Relaxed structures: Fm-3m ThO2(111) on I4/mmm Ba2ZnN2(101)

4 cells of ThO2(111) on 2 of Ba2ZnN2(101), with [10-1] along [010]; the film is strained by +4.9% and −0.9% in the plane and −2.1% along its normal. The learned potential PET-MAD placed the film on the substrate, for up to three pairs of terminations. DFT then relaxed up to 6 Å on each side of the interface, with the rest of the substrate held and the rest of the film rigid, and the same atoms of each slab alone.

The interface (24 Ba, 24 N, 48 O, 24 Th and 12 Zn atoms), relaxed in r2SCAN+rVV10:
132
Lattice="4.1458 0 0 0 13.5633 0 0 0 56" pbc="T T F"
Ba 0.001 2.487 6.934
Ba 2.074 9.268 6.934
N 0.001 4.718 8.095
Zn 0 6.517 8.116
N 2.074 11.499 8.095
Zn 2.073 13.299 8.116
N 2.072 1.563 8.4
N 4.145 8.344 8.4
Ba 2.073 3.998 9.621
Ba 0 10.78 9.621
Ba 4.145 0.941 10.768
Ba 2.072 7.723 10.768
N 4.141 3.298 11.699
N 2.068 10.08 11.699
Zn 0 5.069 12.144
Zn 2.073 11.851 12.144
N 2.073 0.024 12.701
N 0 6.806 12.701
Ba 2.073 2.525 13.504
Ba 0 9.307 13.504
Ba 2.073 6.345 14.73
Ba 0 13.127 14.73
N 0 2.065 15.533
N 2.073 8.846 15.533
Zn 0 3.802 16.091
Zn 2.073 10.583 16.091
N 0 5.539 16.649
N 2.073 12.32 16.649
Ba 2.073 1.258 17.451
Ba 0 8.04 17.451
Ba 2.073 5.078 18.678
Ba 0 11.86 18.678
N 0 0.797 19.481
N 2.073 7.579 19.481
Zn 0 2.534 20.038
Zn 2.073 9.316 20.038
N 0 4.271 20.596
N 2.073 11.053 20.596
Ba 0 6.773 21.399
Ba 2.073 13.554 21.399
Ba 2.073 3.811 22.625
Ba 0 10.592 22.625
N 2.073 6.312 23.428
N 0 13.094 23.428
Zn 0 1.267 23.986
Zn 2.073 8.049 23.986
N 4.129 3.019 24.476
N 2.09 9.8 24.477
Ba 4.124 5.454 25.356
Ba 2.093 12.236 25.355
Ba 1.997 2.405 26.573
Ba 0.075 9.185 26.576
N 2.062 4.935 27.596
N 0.013 11.716 27.595
Zn 2.104 6.734 28.032
Zn 4.115 13.516 28.028
N 4.055 1.745 28.218
N 2.163 8.527 28.224
Ba 4.036 4.084 29.134
Ba 2.182 10.87 29.132
O 3.094 3.76 31.783
O 3.095 10.542 31.785
O 1.023 0.361 31.947
O 1.021 7.142 31.947
Th 3.099 1.52 32.521
Th 3.092 8.301 32.519
Th 1.06 4.943 32.628
Th 0.986 11.724 32.628
O 1.026 2.689 33.361
O 3.101 6.011 33.383
O 1.017 9.47 33.361
O 3.09 12.793 33.383
O 3.097 1.563 34.876
O 1.032 4.971 34.936
O 3.093 8.345 34.876
O 1.013 11.752 34.936
Th 1.023 2.692 35.703
Th 3.1 6.096 35.72
Th 1.021 9.473 35.702
Th 3.09 12.878 35.72
O 1.021 0.441 36.494
O 3.099 3.819 36.487
O 1.022 7.223 36.494
O 3.091 10.6 36.487
O 1.022 2.741 38.108
O 3.095 6.132 38.108
O 1.022 9.522 38.108
O 3.095 12.913 38.108
Th 1.022 0.468 38.881
Th 3.095 3.859 38.881
Th 1.022 7.25 38.881
Th 3.095 10.641 38.881
O 3.095 1.587 39.655
O 1.022 4.978 39.655
O 3.095 8.369 39.655
O 1.022 11.759 39.655
O 1.022 0.48 41.267
O 3.095 3.871 41.267
O 1.022 7.262 41.267
O 3.095 10.653 41.267
Th 3.095 1.598 42.04
Th 1.022 4.989 42.04
Th 3.095 8.38 42.04
Th 1.022 11.771 42.04
O 1.022 2.717 42.814
O 3.095 6.108 42.814
O 1.022 9.499 42.814
O 3.095 12.89 42.814
O 3.095 1.611 44.426
O 1.022 5.001 44.426
O 3.095 8.392 44.426
O 1.022 11.783 44.426
Th 1.023 2.741 45.213
Th 3.096 6.132 45.213
Th 1.023 9.523 45.213
Th 3.096 12.914 45.213
O 1.023 0.469 46.008
O 3.096 3.86 46.008
O 1.023 7.251 46.008
O 3.096 10.642 46.008
O 1.023 2.808 47.505
O 3.096 6.198 47.505
O 1.023 9.589 47.505
O 3.096 12.98 47.505
Th 1.024 0.515 48.322
Th 3.097 3.906 48.322
Th 1.024 7.297 48.322
Th 3.097 10.688 48.322
O 3.096 1.689 49.002
O 1.023 5.08 49.002
O 3.096 8.471 49.002
O 1.023 11.862 49.002

The strained slab of Fm-3m ThO2(111) alone (48 O and 24 Th atoms), relaxed in r2SCAN+rVV10:
72
Lattice="4.1458 0 0 0 13.5633 0 0 0 30.24" pbc="T T F"
O 1.024 0.378 6.523
O 3.099 3.768 6.523
O 1.025 7.16 6.524
O 3.098 10.55 6.523
Th 3.098 1.555 7.24
Th 1.024 4.946 7.24
Th 3.097 8.337 7.24
Th 1.024 11.728 7.24
O 1.025 2.671 8.042
O 3.098 6.062 8.042
O 1.025 9.453 8.042
O 3.098 12.843 8.042
O 3.098 1.59 9.57
O 1.025 4.981 9.57
O 3.098 8.372 9.57
O 1.025 11.763 9.57
Th 1.026 2.716 10.375
Th 3.098 6.107 10.375
Th 1.025 9.498 10.375
Th 3.098 12.889 10.375
O 1.026 0.453 11.157
O 3.098 3.844 11.157
O 1.025 7.235 11.157
O 3.098 10.625 11.157
O 1.026 2.759 12.772
O 3.099 6.15 12.772
O 1.026 9.54 12.772
O 3.099 12.931 12.772
Th 1.026 0.486 13.546
Th 3.099 3.877 13.546
Th 1.026 7.268 13.546
Th 3.099 10.659 13.546
O 3.099 1.605 14.32
O 1.026 4.996 14.32
O 3.099 8.387 14.32
O 1.026 11.777 14.32
O 1.026 0.498 15.931
O 3.099 3.889 15.931
O 1.026 7.28 15.931
O 3.099 10.671 15.931
Th 3.099 1.616 16.705
Th 1.026 5.007 16.705
Th 3.099 8.398 16.705
Th 1.026 11.789 16.705
O 1.026 2.735 17.479
O 3.099 6.126 17.479
O 1.026 9.517 17.479
O 3.099 12.908 17.479
O 3.099 1.629 19.09
O 1.026 5.019 19.09
O 3.099 8.41 19.09
O 1.026 11.801 19.09
Th 1.027 2.76 19.878
Th 3.1 6.15 19.878
Th 1.027 9.541 19.878
Th 3.1 12.932 19.878
O 1.027 0.487 20.673
O 3.1 3.878 20.673
O 1.027 7.269 20.673
O 3.1 10.66 20.673
O 1.027 2.826 22.17
O 3.1 6.216 22.17
O 1.027 9.607 22.17
O 3.1 12.998 22.17
Th 1.028 0.533 22.987
Th 3.101 3.924 22.987
Th 1.028 7.315 22.987
Th 3.101 10.706 22.987
O 3.1 1.707 23.667
O 1.027 5.098 23.667
O 3.1 8.489 23.667
O 1.027 11.88 23.667
